Relaxed structures: I4/mmm In(110) on R-3m Ti8C5(01-15)

11 cells of In(110) on 2 of Ti8C5(01-15), with [2-21] along [1-321]; the film is strained by +2.2% and −0.2% in the plane and −1.7% along its normal. The learned potential PET-MAD placed the film on the substrate, for up to three pairs of terminations. DFT then relaxed up to 6 Å on each side of the interface, with the rest of the substrate held and the rest of the film rigid, and the same atoms of each slab alone.

The interface (C50In55Ti80), relaxed in r2SCAN+rVV10:
185
Lattice="-3.0585 10.1181 0 -12.234 0 0 0 0 38.4" pbc="T T F"
Ti -12.237 6.628 7.635
Ti -6.12 6.628 7.635
Ti -9.179 6.654 7.581
Ti -3.062 6.654 7.581
C -13.764 7.982 8.028
C -10.709 7.984 8.026
C -7.647 7.982 8.028
C -4.592 7.984 8.026
C -9.174 2.905 8.188
C -3.057 2.905 8.188
Ti -12.237 9.231 8.72
Ti -6.12 9.231 8.72
Ti -10.62 4.21 8.774
Ti -7.736 4.211 8.777
Ti -4.503 4.21 8.774
Ti -1.619 4.211 8.777
Ti -9.179 9.161 8.845
Ti -3.062 9.161 8.845
C -12.234 5.591 9.351
C -9.178 5.593 9.379
C -6.117 5.591 9.351
C -3.061 5.593 9.379
Ti -9.175 1.977 9.979
Ti -3.058 1.977 9.979
Ti -13.808 6.942 10.026
Ti -10.665 6.941 10.027
Ti -7.691 6.942 10.026
Ti -4.548 6.941 10.027
Ti -12.235 1.929 10.091
Ti -6.118 1.929 10.091
C -10.705 3.27 10.638
C -7.647 3.271 10.638
C -4.588 3.27 10.638
C -1.53 3.271 10.638
C -9.176 8.332 10.681
C -3.059 8.332 10.681
Ti -12.234 4.573 11.257
Ti -9.178 4.617 11.256
Ti -6.117 4.573 11.257
Ti -3.061 4.617 11.256
Ti -13.803 9.754 11.364
Ti -10.668 9.754 11.362
Ti -7.686 9.754 11.364
Ti -4.551 9.754 11.362
C -12.234 1.002 11.941
C -9.176 0.996 11.946
C -6.117 1.002 11.941
C -3.059 0.996 11.946
Ti -10.746 2.358 12.523
Ti -7.607 2.358 12.523
Ti -4.629 2.358 12.523
Ti -1.49 2.358 12.523
Ti -9.175 7.511 12.63
Ti -3.058 7.511 12.63
Ti -12.234 7.473 12.665
Ti -6.117 7.473 12.665
C -12.234 3.75 13.233
C -6.117 3.75 13.233
C -13.763 8.809 13.233
C -10.705 8.809 13.233
C -7.646 8.809 13.233
C -4.588 8.809 13.233
Ti -12.234 0.026 13.81
Ti -6.117 0.026 13.81
Ti -12.234 10.112 13.849
Ti -6.117 10.112 13.849
Ti -13.723 5.133 13.944
Ti -10.745 5.133 13.944
Ti -7.606 5.133 13.944
Ti -4.628 5.133 13.944
C -12.234 6.497 14.526
C -9.175 6.497 14.526
C -6.117 6.497 14.526
C -3.058 6.497 14.526
Ti -13.724 7.867 15.105
Ti -10.744 7.867 15.104
Ti -7.606 7.867 15.105
Ti -4.627 7.868 15.105
Ti -12.234 2.886 15.209
Ti -9.176 2.855 15.241
Ti -6.116 2.89 15.205
Ti -3.055 2.853 15.243
C -10.703 4.189 15.817
C -7.648 4.19 15.815
C -4.583 4.19 15.813
C -1.53 4.189 15.816
C -12.237 9.241 15.825
C -6.114 9.241 15.831
Ti -12.235 5.532 16.383
Ti -9.173 5.501 16.415
Ti -6.117 5.533 16.382
Ti -3.056 5.502 16.413
Ti -10.657 0.504 16.54
Ti -7.695 0.504 16.529
Ti -4.533 0.503 16.537
Ti -1.578 0.502 16.544
C -12.234 1.863 17.11
C -9.175 1.883 17.109
C -6.115 1.866 17.092
C -3.056 1.882 17.119
Ti -10.651 3.247 17.681
Ti -7.697 3.248 17.674
Ti -4.53 3.248 17.672
Ti -1.579 3.249 17.68
Ti -12.236 8.371 17.767
Ti -6.119 8.366 17.776
Ti -9.169 8.359 17.854
Ti -3.062 8.362 17.862
C -9.179 4.69 18.381
C -3.058 4.682 18.385
C -10.694 9.672 18.444
C -13.773 9.675 18.454
C -7.652 9.674 18.454
C -4.582 9.674 18.464
Ti -12.234 0.895 18.942
Ti -6.116 0.899 18.914
Ti -9.169 0.853 18.976
Ti -3.062 0.856 18.994
Ti -13.826 5.999 19.12
Ti -10.638 5.998 19.14
Ti -7.704 5.986 19.149
Ti -4.524 5.985 19.137
C -12.222 7.338 19.674
C -9.176 7.342 19.748
C -6.118 7.311 19.686
C -3.055 7.337 19.739
In -12.233 3.568 20.196
In -6.099 3.553 20.18
Ti -13.738 8.64 20.288
Ti -7.629 8.629 20.291
Ti -4.614 8.63 20.295
Ti -10.718 8.662 20.264
In -9.174 3.442 20.396
In -3.049 3.467 20.431
In -6.055 0.834 21.744
In -12.314 6.191 21.724
In -9.217 0.618 21.839
In -6.12 6.232 21.841
In -12.242 0.509 21.883
In -2.995 0.564 21.857
In -9.141 6.162 21.85
In -3.113 6.365 21.882
In -12.185 2.893 23.381
In -6.348 3.764 23.394
In -7.962 8.454 23.525
In -9.23 3.158 23.599
In -4.68 8.496 23.611
In -13.425 8.558 23.719
In -2.291 4.489 23.882
In -4.112 1.96 24.063
In -7.464 0.283 24.221
In -10.93 5.957 24.239
In -9.577 0.807 26.254
In -2.07 1.726 26.254
In -6.797 2.646 26.254
In -11.523 3.566 26.254
In -4.016 4.486 26.254
In -8.743 5.406 26.254
In -13.47 6.326 26.254
In -5.963 7.245 26.254
In -10.689 8.165 26.254
In -3.182 9.085 26.254
In -7.909 10.005 26.254
In -7.214 0.34 28.547
In -11.94 1.26 28.547
In -4.433 2.179 28.547
In -9.16 3.099 28.547
In -1.653 4.019 28.547
In -6.379 4.939 28.547
In -11.106 5.859 28.547
In -3.599 6.779 28.547
In -8.326 7.698 28.547
In -13.053 8.618 28.547
In -5.545 9.538 28.547
In -9.577 0.804 30.863
In -2.07 1.724 30.863
In -6.797 2.644 30.863
In -11.523 3.563 30.863
In -4.016 4.483 30.863
In -8.743 5.403 30.863
In -13.47 6.323 30.863
In -5.963 7.243 30.863
In -10.689 8.163 30.863
In -3.182 9.082 30.863
In -7.909 10.002 30.863

The strained slab of I4/mmm In(110) alone (In55), relaxed in r2SCAN+rVV10:
55
Lattice="-3.0585 10.1181 0 -12.234 0 0 0 0 22.4" pbc="T T F"
In -9.556 0.856 6.591
In -2.048 1.775 6.591
In -6.775 2.695 6.591
In -11.502 3.615 6.591
In -3.995 4.535 6.591
In -8.721 5.455 6.591
In -13.448 6.374 6.591
In -5.941 7.294 6.591
In -10.668 8.214 6.591
In -3.16 9.134 6.591
In -7.887 10.054 6.591
In -7.192 0.393 8.907
In -11.919 1.313 8.907
In -4.411 2.233 8.907
In -9.138 3.153 8.907
In -1.631 4.072 8.907
In -6.358 4.992 8.907
In -11.084 5.912 8.907
In -3.577 6.832 8.907
In -8.304 7.752 8.907
In -13.031 8.672 8.907
In -5.524 9.591 8.907
In -9.555 0.855 11.2
In -2.047 1.775 11.2
In -6.774 2.695 11.2
In -11.501 3.615 11.2
In -3.994 4.535 11.2
In -8.72 5.454 11.2
In -13.447 6.374 11.2
In -5.94 7.294 11.2
In -10.667 8.214 11.2
In -3.159 9.134 11.2
In -7.886 10.053 11.2
In -7.191 0.388 13.493
In -11.918 1.308 13.493
In -4.411 2.228 13.493
In -9.137 3.148 13.493
In -1.63 4.068 13.493
In -6.357 4.988 13.493
In -11.084 5.907 13.493
In -3.576 6.827 13.493
In -8.303 7.747 13.493
In -13.03 8.667 13.493
In -5.523 9.587 13.493
In -9.555 0.853 15.809
In -2.047 1.772 15.809
In -6.774 2.692 15.809
In -11.501 3.612 15.809
In -3.994 4.532 15.809
In -8.72 5.452 15.809
In -13.447 6.372 15.809
In -5.94 7.291 15.809
In -10.667 8.211 15.809
In -3.159 9.131 15.809
In -7.886 10.051 15.809

The interface (C50In55Ti80), relaxed in r2SCAN+rVV10:
185
Lattice="-3.0585 10.1181 0 -12.234 0 0 0 0 38.4" pbc="T T F"
Ti -10.743 4.391 7.621
Ti -7.614 4.39 7.621
Ti -4.626 4.391 7.621
Ti -1.497 4.39 7.621
C -12.237 5.713 8.085
C -9.178 5.665 8.064
C -6.12 5.713 8.085
C -3.061 5.665 8.064
Ti -12.235 2.04 8.807
Ti -6.118 2.04 8.807
Ti -13.83 6.955 8.841
Ti -10.64 6.955 8.844
Ti -7.713 6.955 8.841
Ti -4.523 6.955 8.844
Ti -9.178 2.006 8.887
Ti -3.061 2.006 8.887
C -9.175 8.383 9.318
C -3.058 8.383 9.318
C -10.704 3.327 9.391
C -7.65 3.326 9.391
C -4.587 3.327 9.391
C -1.532 3.326 9.391
Ti -9.178 4.654 10.007
Ti -3.061 4.654 10.007
Ti -12.235 4.632 10.091
Ti -6.118 4.632 10.091
Ti -13.818 9.702 10.124
Ti -10.653 9.702 10.122
Ti -7.701 9.702 10.124
Ti -4.536 9.702 10.122
C -12.236 0.977 10.646
C -9.176 0.985 10.642
C -6.119 0.977 10.646
C -3.059 0.985 10.642
Ti -10.76 2.354 11.27
Ti -7.594 2.353 11.27
Ti -4.643 2.354 11.27
Ti -1.477 2.353 11.27
Ti -12.235 7.471 11.411
Ti -9.177 7.477 11.398
Ti -6.118 7.471 11.411
Ti -3.06 7.477 11.398
C -12.234 3.735 11.996
C -6.117 3.735 11.996
C -13.768 8.804 11.984
C -10.702 8.804 11.983
C -7.651 8.804 11.984
C -4.585 8.804 11.983
Ti -12.236 0.021 12.555
Ti -6.119 0.021 12.555
Ti -12.234 10.101 12.596
Ti -6.117 10.101 12.596
Ti -13.719 5.13 12.708
Ti -10.751 5.13 12.708
Ti -7.602 5.13 12.708
Ti -4.634 5.13 12.708
C -12.234 6.497 13.275
C -9.175 6.497 13.275
C -6.117 6.497 13.275
C -3.058 6.497 13.275
Ti -13.723 7.862 13.858
Ti -10.745 7.862 13.858
Ti -7.606 7.862 13.858
Ti -4.628 7.862 13.858
Ti -12.234 2.883 13.953
Ti -9.175 2.851 13.992
Ti -6.117 2.883 13.953
Ti -3.058 2.851 13.992
C -10.705 4.186 14.569
C -7.646 4.186 14.569
C -4.588 4.186 14.569
C -1.529 4.186 14.569
C -12.234 9.245 14.569
C -6.117 9.245 14.569
Ti -12.233 5.525 15.146
Ti -6.117 5.523 15.144
Ti -9.176 5.482 15.196
Ti -3.06 5.483 15.192
Ti -10.664 0.508 15.269
Ti -7.689 0.507 15.271
Ti -4.551 0.509 15.255
Ti -1.569 0.51 15.254
C -9.175 1.875 15.839
C -3.059 1.876 15.831
C -12.234 1.87 15.853
C -6.118 1.868 15.857
Ti -10.671 3.239 16.428
Ti -7.679 3.239 16.431
Ti -4.553 3.24 16.43
Ti -1.564 3.24 16.429
Ti -12.235 8.39 16.55
Ti -6.119 8.381 16.527
Ti -9.187 8.336 16.58
Ti -3.053 8.344 16.571
C -7.655 9.679 17.139
C -4.582 9.679 17.139
C -9.178 4.614 17.181
C -3.061 4.619 17.176
C -13.771 9.683 17.169
C -10.7 9.681 17.173
Ti -12.244 0.861 17.732
Ti -9.178 0.909 17.677
Ti -6.111 0.86 17.738
Ti -3.057 0.897 17.655
Ti -13.813 6.019 17.856
Ti -10.662 6.018 17.866
Ti -7.697 6.009 17.858
Ti -4.55 6.012 17.856
C -12.237 7.36 18.463
C -9.18 7.374 18.486
C -6.122 7.362 18.459
C -3.06 7.376 18.471
Ti -13.826 8.737 19.047
Ti -7.7 8.729 18.998
Ti -4.53 8.729 19.011
Ti -9.17 3.772 19.077
Ti -3.066 3.786 19.074
Ti -10.645 8.733 19.059
Ti -12.249 3.803 19.169
Ti -6.122 3.805 19.19
C -13.747 5.052 19.772
C -10.73 5.055 19.763
C -7.633 5.05 19.791
C -4.616 5.071 19.777
C -9.146 10.041 19.779
C -3.094 10.039 19.751
In -7.673 1.447 20.217
In -1.614 1.435 20.239
In -10.721 1.466 20.239
In -4.507 1.468 20.203
Ti -3.075 6.329 20.338
Ti -12.244 6.416 20.318
Ti -6.139 6.436 20.309
Ti -9.156 6.324 20.364
In -12.28 9.325 21.563
In -10.658 3.971 21.817
In -7.995 8.802 21.817
In -7.567 3.821 21.925
In -4.596 4.019 21.908
In -1.6 4.032 21.936
In -4.439 8.536 21.887
In -13.918 7.193 22.815
In -10.581 7.263 22.806
In -1.638 1.37 23.354
In -7.903 6.164 23.542
In -14.433 10.055 23.54
In -4.679 1.517 23.571
In -7.25 0.01 23.746
In -9.486 2.336 24.003
In -4.265 6.01 24.028
In -11.978 5.001 24.204
In -6.201 8.735 24.208
In -10.211 0.011 26.207
In -2.704 0.93 26.207
In -7.431 1.85 26.207
In -12.158 2.77 26.207
In -4.651 3.69 26.207
In -9.377 4.61 26.207
In -1.87 5.529 26.207
In -6.597 6.449 26.207
In -11.324 7.369 26.207
In -3.816 8.289 26.207
In -8.543 9.209 26.207
In -0.341 0.464 28.5
In -5.067 1.383 28.5
In -9.794 2.303 28.5
In -2.287 3.223 28.5
In -7.014 4.143 28.5
In -11.741 5.063 28.5
In -4.233 5.982 28.5
In -8.96 6.902 28.5
In -13.687 7.822 28.5
In -6.18 8.742 28.5
In -10.906 9.662 28.5
In -10.211 0.008 30.816
In -2.704 0.928 30.816
In -7.431 1.848 30.816
In -12.158 2.767 30.816
In -4.651 3.687 30.816
In -9.377 4.607 30.816
In -1.87 5.527 30.816
In -6.597 6.447 30.816
In -11.324 7.367 30.816
In -3.816 8.286 30.816
In -8.543 9.206 30.816
